Relaxed structures: Fm-3m YB12(110) on Fm-3m Al(111)

3 cells of YB12(110) on 17 of Al(111), with [001] along [2-31]; the film is strained by +0.7% and −2.8% in the plane and +0.2% along its normal. The learned potential PET-MAD placed the film on the substrate, for up to three pairs of terminations. DFT then relaxed up to 6 Å on each side of the interface, with the rest of the substrate held and the rest of the film rigid, and the same atoms of each slab alone.

The interface (102 Al, 144 B and 12 Y atoms), relaxed in r2SCAN+rVV10:
258
Lattice="-1.4063 7.3076 0 -15.4698 -2.4359 0 0 0 38.4" pbc="T T F"
Al -14.065 -1.633 7.417
Al -11.252 -1.633 7.417
Al -15.472 0.803 7.417
Al -12.659 0.803 7.417
Al -9.846 0.803 7.417
Al -7.034 0.803 7.417
Al -4.221 0.803 7.417
Al -1.408 0.803 7.417
Al -14.065 3.239 7.417
Al -11.252 3.239 7.417
Al -8.44 3.239 7.417
Al -5.627 3.239 7.417
Al -2.814 3.239 7.417
Al -9.846 5.675 7.417
Al -7.034 5.675 7.417
Al -4.221 5.675 7.417
Al -1.408 5.675 7.417
Al -15.468 -0.816 9.736
Al -12.655 -0.816 9.736
Al -9.843 -0.816 9.736
Al -7.03 -0.816 9.736
Al -14.062 1.62 9.736
Al -11.249 1.62 9.736
Al -8.437 1.62 9.736
Al -5.624 1.62 9.736
Al -2.811 1.62 9.736
Al -15.468 4.056 9.736
Al -12.655 4.056 9.736
Al -9.843 4.056 9.736
Al -7.03 4.056 9.736
Al -4.217 4.056 9.736
Al -1.405 4.056 9.736
Al -5.624 6.492 9.736
Al -2.811 6.492 9.736
Al -14.063 0 12.032
Al -11.251 0 12.032
Al -8.438 0 12.032
Al -5.625 0 12.032
Al -2.813 0 12.032
Al 0 0 12.032
Al -15.47 2.436 12.032
Al -12.657 2.436 12.032
Al -9.844 2.436 12.032
Al -7.032 2.436 12.032
Al -4.219 2.436 12.032
Al -1.406 2.436 12.032
Al -14.063 4.872 12.032
Al -11.251 4.872 12.032
Al -8.438 4.872 12.032
Al -5.625 4.872 12.032
Al -2.813 4.872 12.032
Al -14.063 -1.624 14.328
Al -11.251 -1.624 14.328
Al -15.47 0.812 14.328
Al -12.657 0.812 14.328
Al -9.844 0.812 14.328
Al -7.032 0.812 14.328
Al -4.219 0.812 14.328
Al -1.406 0.812 14.328
Al -14.063 3.248 14.328
Al -11.251 3.248 14.328
Al -8.438 3.248 14.328
Al -5.625 3.248 14.328
Al -2.813 3.248 14.328
Al -9.844 5.684 14.328
Al -7.032 5.684 14.328
Al -4.219 5.684 14.328
Al -1.406 5.684 14.328
Al -9.787 -0.854 16.519
Al -15.385 -0.77 16.452
Al -5.608 1.679 16.486
Al -12.644 -0.822 16.574
Al -7.03 -0.845 16.605
Al -8.47 1.63 16.592
Al -14.04 1.675 16.589
Al -11.255 1.666 16.588
Al -1.374 4.046 16.578
Al -2.772 1.582 16.668
Al -4.152 4.031 16.685
Al -7.007 4.056 16.69
Al -5.62 6.457 16.72
Al -15.486 4.075 16.779
Al -2.797 6.457 16.822
Al -9.822 4.115 16.962
Al -12.656 4.158 17.068
Al -11.095 -0.353 18.692
Al -5.929 0.308 18.712
Al -0.823 1.042 18.728
Al -15.36 1.346 18.897
Al -12.774 1.825 18.931
Al -5.083 2.964 18.946
Al -2.525 3.445 18.926
Al -10.15 2.231 19.007
Al -7.641 2.526 18.962
Al -14.77 4.826 19.329
Al -4.478 6.453 19.295
Al -9.644 5.618 19.373
B -14.592 -0.624 19.826
B -12.883 -0.341 19.842
B -9.403 0.192 19.854
B -7.723 0.46 19.899
B -4.278 0.989 19.873
B -2.593 1.302 19.863
Al -11.976 3.993 20.325
Al -1.685 5.641 20.264
Al -6.854 4.75 20.395
B -15.246 -1.943 20.709
B -11.798 -1.395 20.72
B -10.06 -1.159 20.696
B -6.668 -0.634 20.725
B -4.939 -0.347 20.717
B -1.511 0.244 20.747
B -8.793 1.576 20.722
B -13.95 0.646 20.759
B -3.658 2.284 20.775
Al -14.402 2.603 21.244
Al -4.078 4.242 21.253
B -10.414 5.048 21.523
B -8.717 5.289 21.52
B -15.605 4.36 21.593
B -13.883 4.612 21.574
B -5.29 5.969 21.61
B -3.576 6.248 21.587
Y -11.379 1.095 21.65
Y -6.262 1.876 21.677
Y -1.101 2.718 21.673
B -11.07 3.729 22.446
B -15.28 -1.893 22.549
B -10.101 -1.12 22.511
B -6.706 -0.618 22.539
B -14.004 0.74 22.493
B -8.841 1.618 22.45
B -3.675 2.368 22.506
B -16.232 2.92 22.451
B -12.764 3.463 22.474
B -7.628 4.272 22.458
B -5.924 4.517 22.485
B -2.455 5.101 22.458
B -11.858 -1.364 22.557
B -4.97 -0.275 22.551
B -1.551 0.259 22.576
B -15.15 1.868 23.343
B -9.984 2.683 23.327
B -14.679 -0.592 23.394
B -12.919 -0.325 23.4
B -9.506 0.217 23.362
B -7.774 0.47 23.369
B -4.362 1.03 23.404
B -2.606 1.295 23.405
B -13.388 2.167 23.383
B -8.238 2.989 23.372
B -4.824 3.483 23.366
B -3.065 3.799 23.374
B -12.171 4.838 23.436
B -6.977 5.647 23.445
B -1.841 6.466 23.441
B -15.78 0.507 24.243
B -12.278 1.074 24.243
B -10.614 1.308 24.23
B -7.136 1.876 24.225
B -1.971 2.703 24.239
Y -9.581 5.231 24.219
B -5.471 2.121 24.252
Y -14.745 4.452 24.255
Y -4.426 6.071 24.259
B -15.115 1.876 25.145
B -9.961 2.675 25.134
B -14.681 -0.559 25.174
B -12.922 -0.284 25.175
B -9.527 0.248 25.165
B -7.771 0.518 25.162
B -4.373 1.066 25.182
B -2.614 1.341 25.175
B -13.368 2.141 25.182
B -8.211 2.946 25.169
B -4.812 3.488 25.16
B -3.064 3.769 25.175
B -12.165 4.845 25.151
B -6.993 5.658 25.155
B -1.843 6.467 25.152
B -11.854 -1.339 26.027
B -6.697 -0.527 26.027
B -1.541 0.285 26.027
B -16.204 2.924 25.983
B -11.047 3.736 25.983
B -5.891 4.548 25.983
B -15.288 -1.864 26.052
B -10.131 -1.052 26.052
B -4.975 -0.24 26.052
B -14.022 0.786 26.076
B -8.866 1.598 26.076
B -3.709 2.41 26.076
B -12.763 3.445 26.063
B -7.606 4.257 26.063
B -2.449 5.069 26.063
B -15.58 4.322 26.814
B -13.908 4.561 26.822
B -10.423 5.134 26.814
B -8.751 5.373 26.822
B -5.267 5.946 26.814
B -3.594 6.185 26.822
Y -11.452 1.18 26.897
Y -6.295 1.992 26.897
Y -1.139 2.804 26.897
B -16.265 2.993 27.748
B -11.108 3.805 27.748
B -5.952 4.617 27.748
B -15.216 -1.967 27.838
B -11.846 -1.446 27.828
B -10.059 -1.155 27.838
B -6.69 -0.634 27.828
B -4.903 -0.343 27.838
B -1.533 0.177 27.828
B -14.046 0.809 27.817
B -8.889 1.621 27.817
B -3.733 2.433 27.817
B -12.879 3.571 27.847
B -7.722 4.383 27.847
B -2.566 5.195 27.847
B -15.199 1.951 28.552
B -10.042 2.763 28.552
B -4.886 3.575 28.552
B -14.586 -0.667 28.723
B -12.932 -0.389 28.658
B -9.429 0.145 28.723
B -7.775 0.423 28.658
B -4.273 0.957 28.723
B -2.619 1.235 28.658
B -13.529 2.248 28.738
B -8.373 3.06 28.738
B -3.216 3.872 28.738
B -12.133 4.865 28.762
B -6.977 5.677 28.762
B -1.82 6.489 28.762
B -15.68 0.469 29.334
B -10.523 1.281 29.334
B -5.367 2.093 29.334
B -12.284 1.015 29.379
B -7.127 1.827 29.379
B -1.97 2.639 29.379
Y -14.677 4.447 29.587
Y -9.52 5.259 29.587
Y -4.364 6.071 29.587
B -14.85 1.809 30.274
B -9.694 2.62 30.274
B -4.537 3.432 30.274
B -12.056 4.587 30.429
B -6.899 5.399 30.429
B -1.742 6.211 30.429
B -13.231 1.877 30.531
B -8.075 2.689 30.531
B -2.918 3.501 30.531
B -16.082 2.703 30.817
B -10.925 3.515 30.817
B -5.768 4.327 30.817
B -12.522 3.224 31.07
B -7.366 4.036 31.07
B -2.209 4.848 31.07

The strained slab of Fm-3m YB12(110) alone (144 B and 12 Y atoms), relaxed in r2SCAN+rVV10:
156
Lattice="-1.4063 7.3076 0 -15.4698 -2.4359 0 0 0 25.6" pbc="T T F"
B -13.705 -0.82 7.236
B -2.862 1.033 7.391
B -9.398 0.075 7.529
B -14.9 4.934 7.538
B -4.294 6.707 7.55
B -12.068 -1.539 7.799
B -15.117 -1.987 7.886
B -10.492 -1.083 7.86
B -7.702 -0.183 7.913
B -1.366 0.187 7.88
B -4.385 0.129 7.96
B -14.003 0.386 8.129
B -8.614 1.32 8.06
B -6.063 -0.346 8.151
B -3.768 2 8.157
B -10.275 5.864 8.287
B -8.602 5.575 8.512
B -5.166 5.906 8.727
B -3.329 6.062 8.699
Y -11.41 1.164 8.842
Y -6.293 2.175 8.831
Y -1.207 2.753 8.835
B -15.625 4.172 8.828
B -13.891 4.441 8.803
B -12.814 3.459 9.63
B -7.667 4.511 9.633
B -11.787 -1.377 9.665
B -10.072 -1.093 9.697
B -4.949 -0.26 9.71
B -14.069 0.823 9.704
B -8.744 1.646 9.721
B -16.229 2.913 9.738
B -5.886 4.713 9.697
B -2.44 5.079 9.71
B -15.256 -1.938 9.772
B -6.643 -0.571 9.843
B -1.502 0.234 9.763
B -3.769 2.453 9.752
B -11.23 3.581 9.955
B -12.887 -0.294 10.545
B -8.232 3.139 10.547
B -14.624 -0.626 10.609
B -9.491 0.249 10.595
B -4.361 1.033 10.625
B -2.625 1.288 10.589
B -15.159 1.889 10.584
B -13.383 2.173 10.601
B -9.931 2.709 10.552
B -4.839 3.605 10.586
B -3.07 3.817 10.599
B -7.753 0.486 10.651
B -12.093 4.883 10.657
B -6.957 5.702 10.732
B -1.841 6.462 10.71
B -15.762 0.482 11.428
B -7.142 1.953 11.369
B -5.465 2.171 11.394
B -1.965 2.689 11.422
Y -14.73 4.431 11.409
Y -9.572 5.283 11.432
B -12.265 1.076 11.451
B -10.603 1.332 11.453
Y -4.38 6.074 11.454
B -14.68 -0.538 12.409
B -12.922 -0.286 12.369
B -9.498 0.273 12.393
B -7.744 0.592 12.407
B -4.39 1.105 12.404
B -2.612 1.355 12.392
B -15.112 1.858 12.366
B -13.358 2.148 12.389
B -9.953 2.693 12.379
B -8.206 2.982 12.38
B -4.804 3.498 12.37
B -3.037 3.763 12.398
B -12.14 4.876 12.379
B -6.979 5.685 12.407
B -1.834 6.49 12.395
B -16.194 2.943 13.216
B -11.037 3.755 13.216
B -5.88 4.567 13.216
B -15.277 -1.845 13.284
B -11.843 -1.32 13.259
B -10.121 -1.033 13.284
B -6.687 -0.508 13.259
B -4.964 -0.221 13.284
B -1.53 0.304 13.259
B -14.012 0.805 13.309
B -8.855 1.617 13.309
B -3.699 2.429 13.309
B -12.752 3.464 13.295
B -7.595 4.276 13.295
B -2.439 5.088 13.295
B -15.569 4.342 14.046
B -10.413 5.154 14.046
B -5.256 5.966 14.046
Y -11.441 1.2 14.129
Y -6.285 2.012 14.129
Y -1.128 2.824 14.129
B -13.897 4.58 14.054
B -8.741 5.392 14.054
B -3.584 6.204 14.054
B -14.036 0.828 15.05
B -8.879 1.64 15.05
B -3.722 2.452 15.05
B -16.255 3.012 14.98
B -11.098 3.824 14.98
B -5.941 4.636 14.98
B -15.205 -1.948 15.07
B -11.836 -1.427 15.06
B -10.049 -1.136 15.07
B -6.679 -0.615 15.06
B -4.892 -0.324 15.07
B -1.523 0.197 15.06
B -12.868 3.59 15.079
B -7.712 4.402 15.079
B -2.555 5.214 15.079
B -15.188 1.97 15.784
B -10.032 2.782 15.784
B -4.875 3.594 15.784
B -12.922 -0.37 15.891
B -7.765 0.442 15.891
B -2.608 1.254 15.891
B -14.575 -0.648 15.955
B -9.419 0.164 15.955
B -4.262 0.976 15.955
B -13.519 2.267 15.97
B -8.362 3.079 15.97
B -3.205 3.891 15.97
B -12.123 4.884 15.995
B -6.966 5.696 15.995
B -1.81 6.508 15.995
B -15.669 0.488 16.566
B -12.273 1.034 16.611
B -10.513 1.3 16.566
B -7.117 1.846 16.611
B -5.356 2.112 16.566
B -1.96 2.658 16.611
Y -14.667 4.466 16.819
Y -9.51 5.278 16.819
Y -4.353 6.09 16.819
B -14.84 1.828 17.507
B -9.683 2.64 17.507
B -4.527 3.452 17.507
B -12.045 4.606 17.662
B -6.888 5.418 17.662
B -1.732 6.23 17.662
B -13.221 1.897 17.763
B -8.064 2.708 17.763
B -2.908 3.52 17.763
B -16.071 2.722 18.049
B -10.915 3.534 18.049
B -5.758 4.346 18.049
B -12.512 3.243 18.303
B -7.355 4.055 18.303
B -2.199 4.867 18.303

The interface (102 Al, 144 B and 12 Y atoms), relaxed in r2SCAN+rVV10:
258
Lattice="-1.4063 7.3076 0 -15.4698 -2.4359 0 0 0 35.84" pbc="T T F"
Al -14.065 -1.633 6.563
Al -11.252 -1.633 6.563
Al -15.472 0.803 6.563
Al -12.659 0.803 6.563
Al -9.846 0.803 6.563
Al -7.034 0.803 6.563
Al -4.221 0.803 6.563
Al -1.408 0.803 6.563
Al -14.065 3.239 6.563
Al -11.252 3.239 6.563
Al -8.44 3.239 6.563
Al -5.627 3.239 6.563
Al -2.814 3.239 6.563
Al -9.846 5.675 6.563
Al -7.034 5.675 6.563
Al -4.221 5.675 6.563
Al -1.408 5.675 6.563
Al -15.468 -0.816 8.881
Al -12.655 -0.816 8.881
Al -9.843 -0.816 8.881
Al -7.03 -0.816 8.881
Al -14.062 1.62 8.881
Al -11.249 1.62 8.881
Al -8.437 1.62 8.881
Al -5.624 1.62 8.881
Al -2.811 1.62 8.881
Al -15.468 4.056 8.881
Al -12.655 4.056 8.881
Al -9.843 4.056 8.881
Al -7.03 4.056 8.881
Al -4.217 4.056 8.881
Al -1.405 4.056 8.881
Al -5.624 6.492 8.881
Al -2.811 6.492 8.881
Al -14.063 0 11.178
Al -11.251 0 11.178
Al -8.438 0 11.178
Al -5.625 0 11.178
Al -2.813 0 11.178
Al 0 0 11.178
Al -15.47 2.436 11.178
Al -12.657 2.436 11.178
Al -9.844 2.436 11.178
Al -7.032 2.436 11.178
Al -4.219 2.436 11.178
Al -1.406 2.436 11.178
Al -14.063 4.872 11.178
Al -11.251 4.872 11.178
Al -8.438 4.872 11.178
Al -5.625 4.872 11.178
Al -2.813 4.872 11.178
Al -14.063 -1.624 13.474
Al -11.251 -1.624 13.474
Al -15.47 0.812 13.474
Al -12.657 0.812 13.474
Al -9.844 0.812 13.474
Al -7.032 0.812 13.474
Al -4.219 0.812 13.474
Al -1.406 0.812 13.474
Al -14.063 3.248 13.474
Al -11.251 3.248 13.474
Al -8.438 3.248 13.474
Al -5.625 3.248 13.474
Al -2.813 3.248 13.474
Al -9.844 5.684 13.474
Al -7.032 5.684 13.474
Al -4.219 5.684 13.474
Al -1.406 5.684 13.474
Al -7.046 -0.889 15.745
Al -15.484 -0.756 15.748
Al -11.251 1.577 15.671
Al -14.079 1.656 15.741
Al -9.798 3.988 15.732
Al -12.708 4.052 15.747
Al -12.675 -0.859 15.802
Al -9.853 -0.87 15.759
Al -8.402 1.569 15.775
Al -5.607 1.591 15.791
Al -2.826 1.665 15.849
Al -7.045 4.013 15.813
Al -15.502 4.081 15.777
Al -4.198 4.075 15.784
Al -1.438 4.138 15.755
Al -5.625 6.491 15.809
Al -2.839 6.563 15.814
Al -11.137 0.067 17.948
Al -12.57 2.435 17.896
Al -9.755 2.379 17.934
Al -11.234 4.721 17.913
Al -8.425 -0.197 18.028
Al -5.682 -0.198 17.982
Al -13.946 0.17 17.958
Al -1.26 2.602 18.012
Al -15.38 -2.201 18.081
Al -6.954 2.247 18.133
Al -15.492 2.616 18.084
Al -5.575 4.784 18.072
Al -2.818 4.893 18.096
Al -4.233 2.39 18.162
Al -8.396 4.712 18.188
Al -2.675 0.108 18.311
Al -13.991 4.987 18.294
B -1.692 6.027 19.645
B -15.051 -0.467 19.674
B -15.552 4.077 19.742
B -6.926 5.455 19.709
B -4.319 0.746 19.788
B -6.106 0.885 19.808
B -1.182 1.439 19.789
B -8.7 2.828 19.833
B -9.627 -0.039 19.884
B -13.15 2.046 19.922
B -3.555 3.601 19.903
B -12.343 4.95 19.903
B -10.557 5.304 19.908
B -5.291 6.065 19.894
B -11.399 -0.415 20.017
B -14.321 0.844 20.542
B -7.628 4.125 20.538
B -15.389 -2.076 20.579
B -7.265 1.911 20.557
B -2.128 2.685 20.646
B -14.587 2.899 20.609
B -2.398 4.774 20.556
B -5.231 -0.421 20.705
B -8.955 1.345 20.662
B -3.853 2.148 20.689
B -12.904 3.514 20.723
B -9.425 4.156 20.708
B -12.538 0.703 20.829
B -4.214 4.94 20.815
B -10.241 -1.209 20.941
B -11.788 2.278 21.244
B -10.085 2.58 21.196
B -4.897 3.4 21.413
B -6.569 3.171 21.514
Y -12.857 -1.721 21.62
Y -7.635 -0.747 21.615
Y -2.482 0.048 21.639
B -15.25 1.722 21.711
B -1.449 3.905 21.703
B -15.399 -2.054 22.34
B -14.009 0.568 22.322
B -5.122 -0.398 22.44
B -9.051 1.558 22.427
B -7.266 1.812 22.424
B -14.584 3.138 22.447
B -7.771 4.225 22.377
B -2.652 5.066 22.371
B -12.341 1.06 22.529
B -3.859 2.273 22.456
B -2.115 2.524 22.491
B -12.8 3.306 22.478
B -9.513 3.852 22.459
B -4.35 4.72 22.527
B -10.228 -1.216 22.593
B -14.694 -0.709 23.256
B -9.598 0.238 23.347
B -6.229 0.716 23.299
B -4.489 0.986 23.337
B -1.005 1.472 23.304
B -15.707 4.194 23.295
B -7.195 5.526 23.285
B -5.452 5.768 23.348
B -2.008 6.365 23.266
B -11.311 -0.038 23.382
B -13.578 1.997 23.353
B -8.374 2.863 23.352
B -3.203 3.657 23.354
B -12.252 4.645 23.366
B -10.536 4.915 23.355
B -11.962 -1.506 24.144
B -13.645 -1.756 24.225
B -8.533 -0.935 24.157
B -6.856 -0.685 24.166
B -3.378 -0.126 24.212
B -1.698 0.115 24.206
Y -16.131 1.616 24.248
Y -5.822 3.243 24.23
Y -10.945 2.438 24.285
B -14.773 -0.633 25.108
B -11.348 -0.148 25.122
B -9.616 0.179 25.108
B -6.192 0.664 25.122
B -4.46 0.991 25.108
B -1.035 1.476 25.122
B -13.513 2.029 25.096
B -8.357 2.841 25.096
B -3.2 3.653 25.096
B -15.71 4.151 25.108
B -12.3 4.743 25.118
B -10.553 4.963 25.108
B -7.144 5.555 25.118
B -5.397 5.775 25.108
B -1.987 6.367 25.118
B -12.44 0.883 25.946
B -7.283 1.695 25.946
B -2.127 2.507 25.946
B -15.324 -2.018 26.021
B -10.168 -1.206 26.021
B -5.011 -0.394 26.021
B -14.192 0.66 26.009
B -9.036 1.472 26.009
B -3.879 2.284 26.009
B -14.664 3.103 25.983
B -12.931 3.445 25.962
B -9.508 3.915 25.983
B -7.774 4.257 25.962
B -4.351 4.727 25.983
B -2.618 5.069 25.962
Y -12.812 -1.642 26.764
Y -7.656 -0.83 26.764
Y -2.499 -0.018 26.764
B -15.374 1.729 26.83
B -10.217 2.541 26.83
B -5.061 3.353 26.83
B -11.905 2.298 26.872
B -6.748 3.11 26.872
B -1.591 3.922 26.872
B -12.498 0.823 27.719
B -7.341 1.635 27.719
B -2.185 2.447 27.719
B -12.976 3.492 27.732
B -7.82 4.304 27.732
B -2.663 5.116 27.732
B -15.205 -2.001 27.765
B -10.049 -1.189 27.765
B -4.892 -0.377 27.765
B -14.303 0.797 27.841
B -9.146 1.609 27.841
B -3.99 2.421 27.841
B -14.693 2.964 27.835
B -9.536 3.776 27.835
B -4.38 4.588 27.835
B -13.351 2.059 28.541
B -8.195 2.871 28.541
B -3.038 3.683 28.541
B -11.38 -0.223 28.624
B -6.224 0.589 28.624
B -1.067 1.401 28.624
B -14.92 -0.546 28.714
B -9.763 0.266 28.714
B -4.607 1.078 28.714
B -15.789 4.031 28.666
B -12.344 4.803 28.685
B -10.633 4.843 28.666
B -7.188 5.615 28.685
B -5.476 5.655 28.666
B -2.031 6.427 28.685
B -13.859 -1.756 29.199
B -8.702 -0.944 29.199
B -3.545 -0.132 29.199
B -12.196 -1.567 29.305
B -7.039 -0.755 29.305
B -1.883 0.057 29.305
Y -16.217 1.587 29.376
Y -11.06 2.399 29.376
Y -5.904 3.211 29.376

The strained slab of Fm-3m YB12(110) alone (144 B and 12 Y atoms), relaxed in r2SCAN+rVV10:
156
Lattice="-1.4063 7.3076 0 -15.4698 -2.4359 0 0 0 23.04" pbc="T T F"
B -11.327 -0.517 6.738
B -6.171 0.295 6.739
B -1.014 1.107 6.738
B -12.389 5.092 6.733
B -7.232 5.904 6.733
B -2.076 6.716 6.733
B -15.087 -0.516 6.862
B -9.931 0.296 6.862
B -4.774 1.108 6.862
B -15.933 3.984 6.908
B -10.777 4.796 6.908
B -5.62 5.608 6.908
B -13.189 2.082 7.022
B -8.033 2.894 7.022
B -2.876 3.706 7.022
B -14.244 0.77 7.39
B -9.088 1.582 7.39
B -3.931 2.394 7.39
B -14.663 3.013 7.405
B -9.507 3.825 7.405
B -4.35 4.637 7.405
B -12.394 0.698 7.504
B -7.237 1.51 7.504
B -2.08 2.321 7.504
B -12.925 3.631 7.485
B -7.769 4.443 7.485
B -2.612 5.255 7.485
B -15.179 -1.979 7.744
B -10.023 -1.167 7.744
B -4.866 -0.355 7.744
B -11.884 2.292 8.175
B -6.727 3.104 8.175
B -1.571 3.916 8.175
B -15.377 1.724 8.307
B -10.221 2.536 8.307
B -5.064 3.348 8.307
Y -12.832 -1.655 8.447
Y -7.676 -0.843 8.447
Y -2.519 -0.031 8.447
B -14.266 0.773 9.323
B -12.464 0.876 9.308
B -9.109 1.585 9.323
B -7.308 1.688 9.308
B -3.953 2.397 9.323
B -2.151 2.5 9.308
B -14.679 2.973 9.338
B -12.942 3.439 9.292
B -9.522 3.785 9.338
B -7.785 4.251 9.292
B -4.366 4.597 9.338
B -2.629 5.063 9.292
B -15.212 -1.997 9.447
B -10.055 -1.185 9.447
B -4.899 -0.373 9.447
B -11.366 -0.164 10.197
B -6.209 0.648 10.197
B -1.053 1.46 10.197
B -13.439 2.043 10.213
B -8.282 2.855 10.213
B -3.126 3.667 10.213
B -12.322 4.747 10.19
B -7.165 5.559 10.19
B -2.009 6.371 10.19
B -14.814 -0.538 10.257
B -9.658 0.274 10.257
B -4.501 1.086 10.257
B -15.716 4.046 10.251
B -10.559 4.858 10.251
B -5.403 5.67 10.251
B -13.747 -1.767 11.002
B -8.591 -0.955 11.002
B -3.434 -0.143 11.002
B -12.042 -1.517 11.057
B -6.886 -0.705 11.057
B -1.729 0.107 11.057
Y -16.165 1.606 11.118
Y -11.008 2.418 11.118
Y -5.852 3.23 11.118
B -14.792 -0.641 12.002
B -11.367 -0.157 12.016
B -9.635 0.171 12.002
B -6.21 0.655 12.016
B -4.479 0.982 12.002
B -1.054 1.467 12.016
B -13.532 2.02 11.99
B -8.376 2.832 11.99
B -3.219 3.644 11.99
B -15.729 4.142 12.002
B -12.319 4.735 12.012
B -10.572 4.954 12.002
B -7.163 5.546 12.012
B -5.415 5.766 12.002
B -2.006 6.358 12.012
B -12.459 0.874 12.84
B -7.302 1.686 12.84
B -2.146 2.498 12.84
B -15.343 -2.027 12.915
B -10.187 -1.215 12.915
B -5.03 -0.403 12.915
B -14.211 0.651 12.903
B -9.054 1.463 12.903
B -3.898 2.275 12.903
B -14.683 3.094 12.877
B -12.95 3.437 12.856
B -9.526 3.906 12.877
B -7.793 4.248 12.856
B -4.37 4.718 12.877
B -2.637 5.06 12.856
Y -12.831 -1.651 13.658
Y -7.675 -0.839 13.658
Y -2.518 -0.027 13.658
B -15.393 1.72 13.724
B -10.236 2.532 13.724
B -5.08 3.344 13.724
B -11.923 2.289 13.766
B -6.767 3.101 13.766
B -1.61 3.913 13.766
B -12.517 0.814 14.613
B -7.36 1.626 14.613
B -2.204 2.438 14.613
B -12.995 3.483 14.626
B -7.838 4.295 14.626
B -2.682 5.107 14.626
B -15.224 -2.01 14.658
B -10.067 -1.198 14.658
B -4.911 -0.386 14.658
B -14.322 0.789 14.735
B -9.165 1.601 14.735
B -4.009 2.412 14.735
B -14.712 2.956 14.729
B -9.555 3.768 14.729
B -4.399 4.58 14.729
B -13.37 2.05 15.435
B -8.213 2.862 15.435
B -3.057 3.674 15.435
B -11.399 -0.231 15.518
B -6.242 0.581 15.518
B -1.086 1.393 15.518
B -14.939 -0.555 15.608
B -9.782 0.257 15.608
B -4.625 1.069 15.608
B -15.808 4.022 15.56
B -12.363 4.794 15.579
B -10.651 4.834 15.56
B -7.207 5.606 15.579
B -5.495 5.646 15.56
B -2.05 6.418 15.579
B -13.877 -1.765 16.093
B -8.721 -0.953 16.093
B -3.564 -0.141 16.093
B -12.215 -1.576 16.198
B -7.058 -0.764 16.198
B -1.901 0.048 16.198
Y -16.236 1.578 16.269
Y -11.079 2.39 16.269
Y -5.923 3.202 16.269
